Relaxed surfaces of Ti5Sn3 (P63/mcm)

Miller indices refer to the conventional cell with roughly a = 8.1 Å, c = 5.4 Å. A slab's termination, or an adsorbate's site, needn't be the most stable one. Unless it was free, the lattice is the bulk crystal's, which may come from another functional.

A (0001) slab (12 Sn and 20 Ti atoms), relaxed in RPBE:
32
Lattice="8.1448 0 0 -4.0724 7.0536 0 0 0 25.6913" pbc="T T F"
Ti 4.072 2.351 7.518
Sn 1.541 2.866 8.481
Sn -2.361 4.287 8.481
Sn 0.82 6.955 8.481
Ti 1.741 0.037 9.041
Ti 7.242 1.49 9.041
Ti 3.233 5.527 9.041
Ti 4.072 2.351 10.041
Ti 0 4.702 10.007
Ti 6.152 0.008 11.352
Ti 1.003 1.722 11.352
Ti 5.062 5.324 11.352
Sn -1.584 2.788 11.5
Sn 2.45 4.288 11.5
Sn -0.866 7.032 11.5
Ti 4.072 2.351 12.797
Ti 0 4.702 12.895
Sn 4.938 0.022 14.192
Sn 1.622 2.766 14.192
Sn 5.657 4.266 14.192
Ti -0.989 1.729 14.339
Ti 3.069 5.332 14.339
Ti -2.08 7.046 14.339
Ti 4.072 2.351 15.684
Ti 0 4.702 15.651
Ti 0.839 1.526 16.65
Ti -3.17 5.564 16.65
Ti 2.331 7.017 16.65
Sn 3.252 0.099 17.21
Sn 6.433 2.767 17.21
Sn 2.532 4.188 17.21
Ti 0 4.702 18.173

A (0001) slab with Cl added as an adsorbate (1 Cl, 12 Sn and 20 Ti atoms), relaxed in RPBE with the first 23 atoms held:
33
Lattice="8.1448 0 0 -4.0724 7.0536 0 0 0 25.6913" pbc="T T F"
Ti 4.072 2.351 6.268
Sn 1.541 2.866 7.231
Sn -2.361 4.287 7.231
Sn 0.82 6.955 7.231
Ti 1.741 0.037 7.791
Ti 7.242 1.49 7.791
Ti 3.233 5.527 7.791
Ti 4.072 2.351 8.791
Ti 0 4.702 8.757
Ti 6.152 0.008 10.102
Ti 1.003 1.722 10.102
Ti 5.062 5.324 10.102
Sn -1.584 2.788 10.25
Sn 2.45 4.288 10.25
Sn -0.866 7.032 10.25
Ti 4.072 2.351 11.547
Ti 0 4.702 11.645
Sn 4.938 0.022 12.942
Sn 1.622 2.766 12.942
Sn 5.657 4.266 12.942
Ti -0.989 1.729 13.089
Ti 3.069 5.332 13.089
Ti -2.08 7.046 13.089
Ti 4.072 2.351 14.426
Ti 0 4.703 14.367
Ti 0.902 1.691 15.48
Ti -3.062 5.43 15.478
Ti 2.158 6.99 15.48
Sn 3.293 0.099 15.911
Sn 6.412 2.803 15.911
Sn 2.512 4.152 15.911
Ti 0 4.702 16.898
Cl 0 0.001 17.125

A (0001) slab with Cl added as an adsorbate (1 Cl, 12 Sn and 20 Ti atoms), relaxed in RPBE with the first 23 atoms held:
33
Lattice="8.1448 0 0 -4.0724 7.0536 0 0 0 25.6913" pbc="T T F"
Ti 4.072 2.351 6.268
Sn 1.541 2.866 7.231
Sn -2.361 4.287 7.231
Sn 0.82 6.955 7.231
Ti 1.741 0.037 7.791
Ti 7.242 1.49 7.791
Ti 3.233 5.527 7.791
Ti 4.072 2.351 8.791
Ti 0 4.702 8.757
Ti 6.152 0.008 10.102
Ti 1.003 1.722 10.102
Ti 5.062 5.324 10.102
Sn -1.584 2.788 10.25
Sn 2.45 4.288 10.25
Sn -0.866 7.032 10.25
Ti 4.072 2.351 11.547
Ti 0 4.702 11.645
Sn 4.938 0.022 12.942
Sn 1.622 2.766 12.942
Sn 5.657 4.266 12.942
Ti -0.989 1.729 13.089
Ti 3.069 5.332 13.089
Ti -2.08 7.046 13.089
Ti 0.001 4.702 14.354
Ti 4.072 2.35 14.47
Ti 0.858 1.533 15.417
Ti -3.172 5.539 15.42
Ti 2.317 7.031 15.417
Sn 3.254 0.059 15.953
Sn 6.466 2.789 15.951
Sn 2.497 4.206 15.95
Ti 0 4.7 17.141
Cl 0.047 4.667 19.381

A (0001) slab with OH added as an adsorbate (1 H, 1 O, 12 Sn and 20 Ti atoms), relaxed in RPBE with the first 23 atoms held:
34
Lattice="8.1448 0 0 -4.0724 7.0536 0 0 0 25.6913" pbc="T T F"
Ti 4.072 2.351 6.268
Sn 1.541 2.866 7.231
Sn -2.361 4.287 7.231
Sn 0.82 6.955 7.231
Ti 1.741 0.037 7.791
Ti 7.242 1.49 7.791
Ti 3.233 5.527 7.791
Ti 4.072 2.351 8.791
Ti 0 4.702 8.757
Ti 6.152 0.008 10.102
Ti 1.003 1.722 10.102
Ti 5.062 5.324 10.102
Sn -1.584 2.788 10.25
Sn 2.45 4.288 10.25
Sn -0.866 7.032 10.25
Ti 4.072 2.351 11.547
Ti 0 4.702 11.645
Sn 4.938 0.022 12.942
Sn 1.622 2.766 12.942
Sn 5.657 4.266 12.942
Ti -0.989 1.729 13.089
Ti 3.069 5.332 13.089
Ti -2.08 7.046 13.089
Ti 4.072 2.351 14.405
Ti 0 4.702 14.358
Ti 0.872 1.613 15.438
Ti -3.111 5.491 15.438
Ti 2.238 7.001 15.438
Sn 3.327 0.108 15.939
Sn 6.387 2.827 15.939
Sn 2.502 4.118 15.939
O 0 0 16.486
Ti -0.001 4.702 16.884
H 0.001 0.001 17.457

A (0001) slab with OH added as an adsorbate (1 H, 1 O, 12 Sn and 20 Ti atoms), relaxed in RPBE with the first 23 atoms held:
34
Lattice="8.1448 0 0 -4.0724 7.0536 0 0 0 25.6913" pbc="T T F"
Ti 4.072 2.351 6.268
Sn 1.541 2.866 7.231
Sn -2.361 4.287 7.231
Sn 0.82 6.955 7.231
Ti 1.741 0.037 7.791
Ti 7.242 1.49 7.791
Ti 3.233 5.527 7.791
Ti 4.072 2.351 8.791
Ti 0 4.702 8.757
Ti 6.152 0.008 10.102
Ti 1.003 1.722 10.102
Ti 5.062 5.324 10.102
Sn -1.584 2.788 10.25
Sn 2.45 4.288 10.25
Sn -0.866 7.032 10.25
Ti 4.072 2.351 11.547
Ti 0 4.702 11.645
Sn 4.938 0.022 12.942
Sn 1.622 2.766 12.942
Sn 5.657 4.266 12.942
Ti -0.989 1.729 13.089
Ti 3.069 5.332 13.089
Ti -2.08 7.046 13.089
Ti 0 4.702 14.343
Ti 4.072 2.351 14.476
Ti 0.864 1.535 15.414
Ti -3.175 5.538 15.414
Ti 2.313 7.034 15.413
Sn 3.252 0.054 15.954
Sn 6.472 2.789 15.954
Sn 2.493 4.211 15.954
Ti 0 4.703 17.173
O -0.002 4.699 18.983
H -0.008 4.682 19.947
